Relaxed structures: P63/mmc Mo2GaC(10-12) on R-3m PtCoO2(01-12)

2 cells of Mo2GaC(10-12) on 5 of PtCoO2(01-12), with [1-210] along [01-1-1]; the film is strained by +1.1% and −0.4% in the plane and +0.0% along its normal. The learned potential PET-MAD placed the film on the substrate, for up to three pairs of terminations. DFT then relaxed up to 6 Å on each side of the interface, with the rest of the substrate held and the rest of the film rigid, and the same atoms of each slab alone.

The interface (20 C, 25 Co, 20 Ga, 40 Mo, 50 O and 25 Pt atoms), relaxed in r2SCAN+rVV10:
180
Lattice="0 6.1582 0 -14.0768 0 0 0 0 38.4" pbc="T T F"
O -12.667 2.413 7.549
O -9.852 2.413 7.549
O -7.036 2.413 7.549
O -4.221 2.413 7.549
O -1.406 2.413 7.549
Pt -12.668 0.534 8.104
Pt -9.852 0.534 8.104
Pt -7.037 0.534 8.104
Pt -4.222 0.534 8.104
Pt -1.406 0.534 8.104
Co -14.074 3.49 8.06
Co -11.259 3.49 8.06
Co -8.443 3.49 8.06
Co -5.628 3.49 8.06
Co -2.812 3.49 8.06
O -12.666 4.723 8.516
O -9.851 4.723 8.516
O -7.036 4.723 8.516
O -4.22 4.723 8.516
O -1.405 4.723 8.516
O -11.261 3.092 9.865
O -8.445 3.092 9.865
O -5.63 3.092 9.865
O -2.815 3.092 9.865
O 0.001 3.092 9.865
Pt -11.262 1.155 10.409
Pt -8.447 1.155 10.409
Pt -5.632 1.155 10.409
Pt -2.816 1.155 10.409
Pt -0.001 1.155 10.409
Co -12.669 4.237 10.364
Co -9.853 4.237 10.364
Co -7.038 4.237 10.364
Co -4.223 4.237 10.364
Co -1.407 4.237 10.364
O -11.261 5.376 10.902
O -8.446 5.376 10.902
O -5.63 5.376 10.902
O -2.815 5.376 10.902
O 0 5.376 10.902
O -12.668 3.728 12.192
O -9.853 3.728 12.192
O -7.037 3.728 12.192
O -4.222 3.728 12.192
O -1.407 3.728 12.192
Pt -12.669 1.792 12.714
Pt -9.854 1.792 12.714
Pt -7.038 1.792 12.714
Pt -4.223 1.792 12.714
Pt -1.408 1.792 12.714
Co -11.261 4.871 12.714
Co -8.446 4.871 12.714
Co -5.631 4.871 12.714
Co -2.815 4.871 12.714
Co 0 4.871 12.714
O -12.677 6.024 13.213
O -9.847 6.025 13.206
O -7.031 6.022 13.252
O -4.225 6.019 13.274
O -1.415 6.022 13.251
O -11.264 4.408 14.518
O -8.427 4.384 14.53
O -0.017 4.382 14.538
O -5.63 4.343 14.555
O -2.827 4.348 14.555
Pt -8.395 2.449 15.019
Pt -0.02 2.445 15.035
Pt -11.275 2.47 14.956
Co -12.691 5.556 15.028
Co -9.841 5.562 15.014
Pt -5.615 2.406 15.095
Pt -2.839 2.411 15.085
Co -7.018 5.515 15.098
Co -4.238 5.484 15.132
Co -1.427 5.519 15.091
O -11.272 0.554 15.421
O -8.407 0.534 15.561
O -2.849 0.485 15.65
O -0.021 0.531 15.569
O -5.623 0.487 15.676
O -9.845 5.105 16.827
O -7.061 5.018 16.945
O -1.407 5.007 16.922
O -12.671 5.111 16.852
O -4.268 4.931 17.001
Pt -9.808 3.159 17.201
Co -11.265 0.108 17.312
Co -8.434 0.052 17.423
Pt -1.418 3.056 17.399
Pt -12.652 3.186 17.352
Co -0.031 0.033 17.502
Pt -7.045 3.088 17.472
Co -2.853 6.099 17.524
Pt -4.276 2.979 17.564
Co -5.665 6.121 17.594
O -9.82 1.252 17.718
O -12.636 1.254 17.925
O -1.458 1.109 17.956
O -7.066 1.158 18.099
O -4.281 1.01 18.164
Mo -10.85 4.651 19.178
Mo -11.029 1.597 19.296
Ga -13.43 4.768 19.573
Mo -1.572 0.286 19.822
C -3.022 4.905 19.897
Mo -1.641 3.371 20.038
Ga -6.803 1.669 20.096
C -9.926 0.097 20.169
Ga -13.541 1.776 20.196
C -2.977 1.795 20.185
C -9.884 3.136 20.195
Ga -6.692 4.667 20.163
Mo -4.376 0.283 20.298
Mo -4.347 3.341 20.414
Mo -11.731 0.161 21.445
Mo -9.237 1.667 21.437
Mo -9.264 4.749 21.407
Mo -11.724 3.248 21.459
Ga -0.323 0.061 22.185
Mo -2.635 1.737 22.243
Mo -2.694 4.826 22.16
Ga -0.336 3.352 22.284
C -4.084 0.204 22.521
C -4.087 3.256 22.552
C -11.005 1.704 22.661
C -10.951 4.792 22.684
Ga -7.654 3.238 22.949
Mo -5.44 4.809 22.932
Ga -7.656 0.134 22.963
Mo -5.462 1.708 22.964
Mo -12.819 1.713 23.772
Mo -12.77 4.788 23.786
Mo -10.269 0.185 23.903
Mo -10.27 3.238 23.901
Mo -3.602 0.186 24.646
Ga -1.326 1.722 24.624
Mo -3.602 3.265 24.646
Ga -1.326 4.801 24.624
C -12.041 0.179 25.023
C -5.001 1.719 25.023
C -12.041 3.258 25.023
C -5.001 4.798 25.023
Mo -6.407 0.172 25.398
Ga -8.684 1.722 25.42
Mo -6.407 3.251 25.398
Ga -8.684 4.801 25.42
Mo -11.304 1.718 26.237
Mo -11.304 4.797 26.237
Mo -13.774 0.177 26.251
Mo -13.774 3.256 26.251
Mo -4.543 1.719 27.027
Mo -4.543 4.798 27.027
Ga -2.279 0.184 27.136
Ga -2.279 3.264 27.136
C -5.924 0.181 27.5
C -13.029 1.716 27.504
C -5.924 3.26 27.5
C -13.029 4.795 27.504
Ga -9.665 0.185 27.77
Mo -7.367 1.72 27.841
Ga -9.665 3.264 27.77
Mo -7.367 4.799 27.841
Mo -12.229 0.172 28.733
Mo -12.229 3.252 28.733
Mo -0.601 1.713 28.799
Mo -0.601 4.793 28.799
Mo -5.562 0.181 29.463
Ga -3.252 1.726 29.471
Mo -5.562 3.26 29.463
Ga -3.252 4.805 29.471
Mo -8.302 0.174 29.983
Mo -8.302 3.253 29.983
C -14.07 0.174 30.126
C -6.886 1.717 30.053
C -14.07 3.253 30.126
C -6.886 4.796 30.053
Ga -10.492 1.716 30.418
Ga -10.492 4.795 30.418
Mo -13.027 1.713 30.9
Mo -13.027 4.792 30.9

The strained slab of P63/mmc Mo2GaC(10-12) alone (20 C, 20 Ga and 40 Mo atoms), relaxed in r2SCAN+rVV10:
80
Lattice="0 6.1582 0 -14.0768 0 0 0 0 25.6" pbc="T T F"
Mo -11.056 1.713 6.883
Mo -11.056 4.792 6.883
Ga -13.585 1.715 7.362
Ga -13.585 4.794 7.362
C -10.059 0.174 7.753
Mo -1.738 0.175 7.822
C -3.141 1.715 7.804
C -10.058 3.253 7.753
Mo -1.738 3.254 7.822
C -3.14 4.794 7.803
Ga -6.755 1.714 8.211
Ga -6.755 4.793 8.211
Mo -4.472 0.175 8.354
Mo -4.472 3.254 8.354
Mo -11.813 0.174 9.14
Mo -9.377 1.713 9.064
Mo -11.813 3.253 9.14
Mo -9.377 4.793 9.064
Ga -0.31 0.175 9.938
Ga -0.31 3.254 9.938
Mo -2.663 1.716 10.007
Mo -2.663 4.795 10.007
C -4.097 0.176 10.334
C -4.097 3.255 10.334
C -11.057 1.714 10.367
C -11.057 4.793 10.367
Ga -7.716 0.174 10.62
Ga -7.716 3.253 10.62
Mo -5.505 1.714 10.788
Mo -5.505 4.793 10.788
Mo -12.829 1.713 11.547
Mo -12.829 4.792 11.547
Mo -10.323 0.174 11.614
Mo -10.323 3.253 11.614
Mo -3.627 0.18 12.42
Ga -1.351 1.716 12.399
Mo -3.627 3.259 12.42
Ga -1.351 4.795 12.399
C -12.066 0.173 12.797
C -5.026 1.713 12.797
C -12.066 3.252 12.797
C -5.026 4.792 12.797
Mo -6.432 0.166 13.173
Ga -8.709 1.716 13.195
Mo -6.432 3.245 13.173
Ga -8.709 4.795 13.195
Mo -13.8 0.171 14.026
Mo -11.33 1.712 14.012
Mo -13.8 3.25 14.026
Mo -11.33 4.791 14.012
Mo -4.568 1.713 14.802
Mo -4.568 4.792 14.802
Ga -2.304 0.179 14.91
Ga -2.304 3.258 14.91
C -5.949 0.175 15.274
C -13.055 1.71 15.279
C -5.949 3.254 15.274
C -13.055 4.789 15.279
Ga -9.691 0.179 15.544
Ga -9.691 3.259 15.544
Mo -7.392 1.714 15.615
Mo -7.392 4.793 15.615
Mo -12.254 0.167 16.507
Mo -12.254 3.246 16.507
Mo -0.626 1.708 16.574
Mo -0.626 4.787 16.574
Mo -5.588 0.175 17.237
Ga -3.277 1.72 17.246
Mo -5.588 3.254 17.237
Ga -3.277 4.8 17.246
Mo -8.327 0.168 17.758
C -6.911 1.711 17.828
Mo -8.327 3.247 17.758
C -6.911 4.79 17.828
C -0.019 0.168 17.901
C -0.019 3.248 17.901
Ga -10.517 1.71 18.193
Ga -10.517 4.789 18.193
Mo -13.053 1.707 18.675
Mo -13.053 4.786 18.675

The interface (20 C, 25 Co, 20 Ga, 40 Mo, 50 O and 25 Pt atoms), relaxed in r2SCAN+rVV10:
180
Lattice="0 6.1582 0 -14.0768 0 0 0 0 38.4" pbc="T T F"
O -12.667 2.413 7.642
O -9.852 2.413 7.642
O -7.036 2.413 7.642
O -4.221 2.413 7.642
O -1.406 2.413 7.642
Pt -12.668 0.534 8.197
Pt -9.852 0.534 8.197
Pt -7.037 0.534 8.197
Pt -4.222 0.534 8.197
Pt -1.406 0.534 8.197
Co -14.074 3.49 8.153
Co -11.259 3.49 8.153
Co -8.443 3.49 8.153
Co -5.628 3.49 8.153
Co -2.812 3.49 8.153
O -12.666 4.723 8.609
O -9.851 4.723 8.609
O -7.036 4.723 8.609
O -4.22 4.723 8.609
O -1.405 4.723 8.609
O -11.261 3.092 9.957
O -8.445 3.092 9.957
O -5.63 3.092 9.957
O -2.815 3.092 9.957
O 0.001 3.092 9.957
Pt -11.262 1.155 10.501
Pt -8.447 1.155 10.501
Pt -5.632 1.155 10.501
Pt -2.816 1.155 10.501
Pt -0.001 1.155 10.501
Co -12.669 4.237 10.457
Co -9.853 4.237 10.457
Co -7.038 4.237 10.457
Co -4.223 4.237 10.457
Co -1.407 4.237 10.457
O -11.261 5.376 10.995
O -8.446 5.376 10.995
O -5.63 5.376 10.995
O -2.815 5.376 10.995
O 0 5.376 10.995
O -12.668 3.728 12.285
O -9.853 3.728 12.285
O -7.037 3.728 12.285
O -4.222 3.728 12.285
O -1.407 3.728 12.285
Pt -12.669 1.792 12.807
Pt -9.854 1.792 12.807
Pt -7.038 1.792 12.807
Pt -4.223 1.792 12.807
Pt -1.408 1.792 12.807
Co -11.261 4.871 12.807
Co -8.446 4.871 12.807
Co -5.631 4.871 12.807
Co -2.815 4.871 12.807
Co 0 4.871 12.807
O -12.671 6.026 13.339
O -9.855 6.021 13.338
O -7.043 6.021 13.314
O -4.217 6.023 13.32
O -1.406 6.026 13.348
O -11.286 4.374 14.632
O -8.463 4.351 14.623
O -5.617 4.37 14.608
O -2.787 4.377 14.634
O -0.007 4.388 14.647
Pt -11.275 2.433 15.126
Pt -8.46 2.415 15.13
Pt -5.624 2.425 15.063
Pt -2.786 2.445 15.145
Co -7.042 5.506 15.123
Co -4.198 5.526 15.142
Pt -0.014 2.458 15.179
Co -12.688 5.546 15.185
Co -9.875 5.508 15.17
Co -1.4 5.543 15.206
O -5.627 0.504 15.551
O -11.264 0.518 15.684
O -8.457 0.488 15.67
O -2.802 0.529 15.71
O -0.015 0.545 15.745
O -7.047 4.983 16.931
O -9.882 4.986 17.006
O -4.171 5.019 16.967
O -12.716 5.072 17.02
O -1.403 5.079 17.073
Pt -7.036 3.053 17.394
Pt -4.208 3.072 17.402
Co -5.626 6.106 17.442
Pt -9.842 3.022 17.474
Pt -12.664 3.136 17.481
Co -8.451 6.128 17.496
Co -11.298 0.005 17.585
Co -2.808 0.046 17.614
Pt -1.452 3.146 17.579
Co -0.012 0.071 17.663
O -6.998 1.111 17.882
O -4.274 1.161 17.915
O -9.819 1.074 18.054
O -12.655 1.226 18.061
O -1.472 1.244 18.226
Mo -5.732 1.662 19.396
Mo -5.559 4.516 19.383
Ga -10.464 3.226 19.847
Ga -10.424 0.103 19.871
Mo -12.834 4.63 19.893
C -0.112 6.137 20.003
Mo -12.763 1.57 20.116
C -0.13 3.113 20.142
C -7.298 4.745 20.223
C -7.425 1.678 20.38
Ga -3.8 0.076 20.514
Mo -1.454 1.527 20.459
Ga -3.724 3.058 20.536
Mo -1.53 4.644 20.561
Mo -8.888 4.735 21.44
Mo -6.526 0.112 21.527
Mo -8.992 1.639 21.539
Mo -6.534 3.188 21.565
Mo -13.877 0.087 22.237
Ga -11.55 4.71 22.225
Mo -13.867 3.149 22.283
Ga -11.588 1.621 22.388
C -1.232 4.692 22.61
C -8.229 0.083 22.735
C -1.185 1.62 22.664
C -8.245 3.187 22.741
Mo -2.577 0.103 23.036
Ga -4.827 4.724 23.044
Ga -4.834 1.635 23.057
Mo -2.583 3.154 23.068
Mo -9.993 0.086 23.916
Mo -9.99 3.174 23.909
Mo -7.481 1.622 23.987
Mo -7.482 4.707 23.98
Ga -12.579 0.09 24.724
Mo -0.779 1.633 24.745
Ga -12.579 3.169 24.724
Mo -0.779 4.712 24.745
C -2.178 0.087 25.122
C -9.218 1.626 25.122
C -2.178 3.166 25.122
C -9.218 4.705 25.122
Ga -5.861 0.089 25.52
Mo -3.584 1.619 25.498
Ga -5.861 3.169 25.52
Mo -3.584 4.698 25.498
Mo -8.489 0.086 26.348
Mo -10.941 1.625 26.339
Mo -8.489 3.165 26.348
Mo -10.941 4.704 26.339
Mo -1.726 0.087 27.161
Ga -13.529 1.627 27.185
Mo -1.726 3.167 27.161
Ga -13.529 4.706 27.185
C -10.181 0.085 27.607
C -3.109 1.628 27.614
C -10.181 3.164 27.607
C -3.109 4.707 27.614
Ga -6.824 1.629 27.812
Ga -6.824 4.708 27.812
Mo -4.551 0.088 27.94
Mo -4.551 3.167 27.94
Mo -11.901 0.085 28.873
Mo -9.46 1.623 28.857
Mo -11.901 3.164 28.873
Mo -9.46 4.702 28.857
Mo -2.82 1.627 29.611
Mo -2.82 4.706 29.611
Ga -0.558 0.095 29.681
Ga -0.558 3.174 29.681
Mo -5.548 1.623 30.088
Mo -5.548 4.702 30.088
C -4.137 0.086 30.177
C -10.987 1.624 30.163
C -4.137 3.165 30.177
C -10.987 4.703 30.163
Ga -7.753 0.082 30.343
Ga -7.753 3.161 30.343
Mo -12.784 1.63 30.821
Mo -12.784 4.709 30.821

The strained slab of P63/mmc Mo2GaC(10-12) alone (20 C, 20 Ga and 40 Mo atoms), relaxed in r2SCAN+rVV10:
80
Lattice="0 6.1582 0 -14.0768 0 0 0 0 25.6" pbc="T T F"
Mo -5.564 1.697 7.075
Mo -5.564 4.802 7.076
Ga -10.62 0.17 7.677
Ga -10.621 3.25 7.68
C -0.157 0.171 7.809
Mo -12.836 1.711 7.82
C -0.156 3.25 7.808
Mo -12.837 4.791 7.82
C -7.305 1.71 7.859
C -7.305 4.789 7.86
Ga -3.741 0.171 8.198
Ga -3.747 3.25 8.194
Mo -1.487 1.711 8.354
Mo -1.487 4.788 8.354
Mo -6.476 0.17 9.142
Mo -8.889 1.71 9.097
Mo -6.472 3.249 9.144
Mo -8.889 4.789 9.097
Mo -13.822 0.172 10.019
Ga -11.519 1.707 10.047
Mo -13.82 3.251 10.02
Ga -11.519 4.793 10.047
C -1.185 1.713 10.346
C -1.186 4.79 10.346
C -8.183 0.171 10.372
C -8.184 3.25 10.371
Ga -4.817 1.709 10.734
Ga -4.817 4.793 10.734
Mo -2.588 0.172 10.791
Mo -2.591 3.251 10.791
Mo -9.92 0.171 11.592
Mo -7.448 1.711 11.635
Mo -9.922 3.25 11.59
Mo -7.448 4.789 11.635
Ga -12.531 0.173 12.424
Mo -0.731 1.716 12.445
Ga -12.531 3.252 12.424
Mo -0.731 4.795 12.445
C -2.129 0.17 12.822
C -9.169 1.71 12.822
C -2.129 3.249 12.822
C -9.169 4.789 12.822
Ga -5.812 0.173 13.22
Mo -3.535 1.702 13.198
Ga -5.812 3.252 13.22
Mo -3.535 4.781 13.198
Mo -8.44 0.169 14.048
Mo -10.892 1.708 14.038
Mo -8.44 3.248 14.048
Mo -10.892 4.787 14.038
Mo -1.678 0.171 14.861
Ga -13.48 1.71 14.884
Mo -1.678 3.25 14.861
Ga -13.48 4.79 14.884
C -10.132 0.169 15.306
C -3.061 1.712 15.314
C -10.132 3.248 15.306
C -3.061 4.791 15.314
Ga -6.776 1.713 15.512
Ga -6.776 4.792 15.512
Mo -4.502 0.171 15.639
Mo -4.502 3.25 15.639
Mo -11.852 0.169 16.573
Mo -9.411 1.706 16.557
Mo -11.852 3.248 16.573
Mo -9.411 4.785 16.557
Mo -2.771 1.711 17.311
Mo -2.771 4.79 17.311
Ga -0.509 0.178 17.381
Ga -0.509 3.258 17.381
Mo -5.499 1.707 17.788
Mo -5.499 4.786 17.788
C -4.089 0.169 17.877
C -10.938 1.708 17.863
C -4.089 3.248 17.877
C -10.938 4.787 17.863
Ga -7.704 0.166 18.043
Ga -7.704 3.245 18.043
Mo -12.735 1.713 18.52
Mo -12.735 4.792 18.52

The interface (20 C, 25 Co, 20 Ga, 40 Mo, 50 O and 25 Pt atoms), relaxed in r2SCAN+rVV10:
180
Lattice="0 6.1582 0 -14.0768 0 0 0 0 36" pbc="T T F"
O -12.667 2.413 6.505
O -9.852 2.413 6.505
O -7.036 2.413 6.505
O -4.221 2.413 6.505
O -1.406 2.413 6.505
Co -14.074 3.49 7.017
Co -11.259 3.49 7.017
Co -8.443 3.49 7.017
Co -5.628 3.49 7.017
Co -2.812 3.49 7.017
Pt -12.668 0.534 7.061
Pt -9.852 0.534 7.061
Pt -7.037 0.534 7.061
Pt -4.222 0.534 7.061
Pt -1.406 0.534 7.061
O -12.666 4.723 7.473
O -9.851 4.723 7.473
O -7.036 4.723 7.473
O -4.22 4.723 7.473
O -1.405 4.723 7.473
O -11.261 3.092 8.821
O -8.445 3.092 8.821
O -5.63 3.092 8.821
O -2.815 3.092 8.821
O 0.001 3.092 8.821
Co -12.669 4.237 9.321
Co -9.853 4.237 9.321
Co -7.038 4.237 9.321
Co -4.223 4.237 9.321
Co -1.407 4.237 9.321
Pt -11.262 1.155 9.365
Pt -8.447 1.155 9.365
Pt -5.632 1.155 9.365
Pt -2.816 1.155 9.365
Pt -0.001 1.155 9.365
O -11.261 5.376 9.859
O -8.446 5.376 9.859
O -5.63 5.376 9.859
O -2.815 5.376 9.859
O 0 5.376 9.859
O -12.668 3.728 11.149
O -9.853 3.728 11.149
O -7.037 3.728 11.149
O -4.222 3.728 11.149
O -1.407 3.728 11.149
Pt -12.669 1.792 11.671
Pt -9.854 1.792 11.671
Pt -7.038 1.792 11.671
Pt -4.223 1.792 11.671
Pt -1.408 1.792 11.671
Co -11.261 4.871 11.671
Co -8.446 4.871 11.671
Co -5.631 4.871 11.671
Co -2.815 4.871 11.671
Co 0 4.871 11.671
O -12.673 6.022 12.213
O -9.858 6.02 12.201
O -7.042 6.023 12.17
O -4.215 6.024 12.184
O -1.403 6.024 12.225
O -11.287 4.356 13.491
O -8.462 4.361 13.478
O -5.607 4.394 13.475
O -2.789 4.384 13.507
O -0.006 4.366 13.516
Pt -5.597 2.451 13.926
Pt -11.285 2.413 13.988
Pt -8.487 2.422 13.96
Pt -2.767 2.451 14.028
Co -9.883 5.501 14.029
Co -7.04 5.531 13.978
Co -4.191 5.555 14.01
Pt -0.013 2.432 14.054
Co -12.681 5.521 14.065
Co -1.392 5.526 14.083
O -5.621 0.532 14.444
O -8.479 0.494 14.513
O -14.075 0.515 14.637
O -11.274 0.498 14.566
O -2.773 0.535 14.585
O -7.026 5.035 15.765
O -4.195 5.099 15.83
O -12.675 5.014 15.898
O -9.881 4.981 15.858
O -1.409 5.043 15.972
Pt -7.043 3.092 16.125
Co -5.635 0.056 16.321
Pt -9.88 3.043 16.329
Pt -4.199 3.164 16.253
Pt -12.651 3.067 16.352
Co -8.457 6.135 16.353
Co -2.827 0.056 16.496
Co -14.052 6.139 16.546
Co -11.263 6.147 16.49
Pt -1.379 3.138 16.568
O -7.055 1.169 16.652
O -4.248 1.241 16.767
O -9.863 1.101 16.906
O -12.636 1.154 16.997
O -1.373 1.12 17.134
C -8.421 5.154 18.432
Ga -4.747 5.181 18.437
C -1.273 0.753 18.49
Ga -4.736 2.026 18.547
C -1.215 3.583 18.544
Mo -6.99 0.582 18.571
Mo -6.989 3.638 18.634
Ga -12.167 2.085 18.801
C -8.386 2.09 18.813
Ga -12.09 5.023 18.772
Mo -9.802 0.529 18.925
Mo -9.73 3.618 19.017
Mo -0.574 5.206 19.65
Mo -2.928 0.505 19.799
Mo -2.983 3.648 19.775
Mo -0.561 2.131 19.925
Mo -8.048 5.165 20.689
Ga -5.637 0.491 20.782
Mo -7.977 2.085 20.831
Ga -5.662 3.659 20.827
C -2.309 2.094 21.041
C -2.254 5.145 21.038
C -9.449 0.562 21.067
C -9.446 3.602 21.096
Ga -13.047 0.49 21.377
Ga -13.05 3.727 21.394
Mo -10.797 5.176 21.445
Mo -10.866 2.073 21.464
Mo -4.026 2.085 22.24
Mo -1.572 0.527 22.309
Mo -1.569 3.633 22.312
Mo -4.013 5.154 22.257
Mo -8.944 0.546 23.128
Mo -8.941 3.625 23.132
Ga -6.656 5.17 23.097
Ga -6.657 2.078 23.172
C -3.309 0.545 23.503
C -10.346 2.085 23.503
C -3.309 3.624 23.503
C -10.346 5.164 23.503
Mo -11.752 0.538 23.879
Ga -14.029 2.088 23.901
Mo -11.752 3.617 23.879
Ga -14.029 5.167 23.901
Mo -5.038 0.544 24.71
Mo -2.578 2.085 24.723
Mo -5.038 3.623 24.71
Mo -2.578 5.164 24.723
Mo -9.896 2.086 25.549
Mo -9.896 5.165 25.549
Ga -7.643 0.546 25.563
Ga -7.643 3.625 25.563
C -11.281 0.546 26.003
C -4.28 2.084 25.976
C -11.281 3.625 26.003
C -4.28 5.163 25.976
Ga -0.927 0.549 26.198
Ga -0.927 3.629 26.198
Mo -12.727 2.085 26.309
Mo -12.727 5.164 26.309
Mo -3.472 0.542 27.184
Mo -6.038 2.084 27.201
Mo -3.472 3.621 27.184
Mo -6.038 5.163 27.201
Mo -11.03 0.544 28.001
Mo -11.03 3.623 28.001
Ga -8.783 2.087 28.14
Ga -8.783 5.166 28.14
Mo -13.786 0.54 28.459
C -5.112 0.544 28.47
C -12.378 2.082 28.544
Mo -13.786 3.619 28.459
C -5.112 3.623 28.47
C -12.378 5.161 28.544
Ga -1.895 2.083 28.98
Ga -1.895 5.162 28.98
Mo -6.973 0.546 29.272
Mo -6.973 3.625 29.272
Mo -4.508 2.083 29.569
Mo -4.508 5.162 29.569

The strained slab of P63/mmc Mo2GaC(10-12) alone (20 C, 20 Ga and 40 Mo atoms), relaxed in r2SCAN+rVV10:
80
Lattice="0 6.1582 0 -14.0768 0 0 0 0 25.6" pbc="T T F"
Ga -4.821 2.065 7.227
Ga -4.821 5.144 7.227
Mo -7.058 0.526 7.411
C -8.471 2.065 7.388
Mo -7.058 3.605 7.411
C -8.471 5.144 7.388
C -1.424 0.526 7.612
C -1.424 3.605 7.612
Ga -12.094 2.065 7.785
Ga -12.094 5.144 7.785
Mo -9.795 0.525 7.929
Mo -9.795 3.604 7.929
Mo -0.663 2.065 8.639
Mo -0.663 5.144 8.639
Mo -3.131 0.526 8.702
Mo -3.131 3.605 8.702
Ga -5.721 0.526 9.621
Mo -8.029 2.066 9.585
Ga -5.721 3.605 9.621
Mo -8.029 5.145 9.585
C -9.458 0.526 9.92
C -2.333 2.066 9.912
C -9.458 3.605 9.92
C -2.333 5.145 9.912
Ga -13.077 0.525 10.262
Ga -13.077 3.604 10.262
Mo -10.851 2.065 10.376
Mo -10.851 5.144 10.376
Mo -4.058 2.066 11.113
Mo -4.058 5.145 11.113
Mo -1.601 0.527 11.164
Mo -1.601 3.606 11.164
Mo -8.963 0.527 12.011
Ga -6.683 2.066 11.964
Mo -8.963 3.606 12.011
Ga -6.683 5.145 11.964
C -3.338 0.527 12.38
C -10.374 2.067 12.38
C -3.338 3.606 12.38
C -10.374 5.146 12.38
Mo -11.78 0.52 12.756
Ga -14.057 2.07 12.778
Mo -11.78 3.599 12.756
Ga -14.057 5.149 12.778
Mo -5.067 0.526 13.588
Mo -2.606 2.067 13.6
Mo -5.067 3.605 13.588
Mo -2.606 5.146 13.6
Ga -7.672 0.528 14.44
Mo -9.925 2.067 14.426
Ga -7.672 3.607 14.44
Mo -9.925 5.146 14.426
C -11.309 0.528 14.88
C -4.308 2.065 14.853
C -11.309 3.607 14.88
C -4.308 5.144 14.853
Ga -0.955 0.531 15.075
Ga -0.955 3.61 15.075
Mo -12.756 2.066 15.186
Mo -12.756 5.145 15.186
Mo -3.5 0.524 16.061
Mo -6.066 2.066 16.078
Mo -3.5 3.603 16.061
Mo -6.066 5.145 16.078
Mo -11.059 0.526 16.878
Mo -11.059 3.605 16.878
Ga -8.812 2.068 17.018
Ga -8.812 5.148 17.018
Mo -13.814 0.521 17.336
C -5.14 0.525 17.347
Mo -13.814 3.6 17.336
C -5.14 3.604 17.347
C -12.406 2.064 17.421
C -12.406 5.143 17.421
Ga -1.923 2.065 17.857
Ga -1.923 5.144 17.857
Mo -7.001 0.527 18.149
Mo -7.001 3.606 18.149
Mo -4.536 2.065 18.446
Mo -4.536 5.144 18.446
